Rb2CdHfSe4 (P-6m2)

The formula and the starting structure were drawn at random, so another structure may well be more stable.

How was it computed?
PBE: plane-wave DFT (GPAW), gave the structure
PET-OMAD-S: machine-learned potential, relaxed for itself

Computing times, on virtual CPUs of a shared server
Method | k-points | One run
PBE (GPAW) | 10×10×3 | 4.2 min on 2 CPUs
SCAN (VASP) | 10×10×3 | not given
PET-OMAD-S | n/a | under 1 s on 1 CPU
One run is the wall time to compute the 8-atom cell from scratch, at fixed geometry with those k-points, plus any analysis of its bands, orbitals and charges, which differs between methods.

The density of states is a broadened average over interpolated bands, and can be 20% or more from the value at the Fermi level itself. The k-mesh alone can make changes of about 3% in the density of states, so its trend here is hardly resolved.

Where are the atoms?
The crystal is hexagonal (P-6m2). Its primitive cell in POSCAR format:
Rb2CdHfSe4
1.0
-2.3615 -4.0903 0
4.723 0 0
0 0 14.9091
Se Rb Cd Hf
4 2 1 1
Direct
0 0 0.1697
0.6667 0.3333 0
0 0 0.8303
0.6667 0.3333 0.5
0.3333 0.6667 0.2858
0.3333 0.6667 0.7142
0 0 0.5
0 0 0

What does the calculation predict?
Method | Formation energy (eV/atom) | Volume per atom (Å³) | Density of states at E_F (states/eV per atom)
PBE | −0.802 | 36.00 | 0.55
PET-OMAD-S | −0.774 | 33.20 | n/a

It has no band gap in PBE, and the states at the Fermi level are mainly Se p.

What is known of its stability?
At 0 K, PET-OMAD-S finds almost no stiffness against one strain.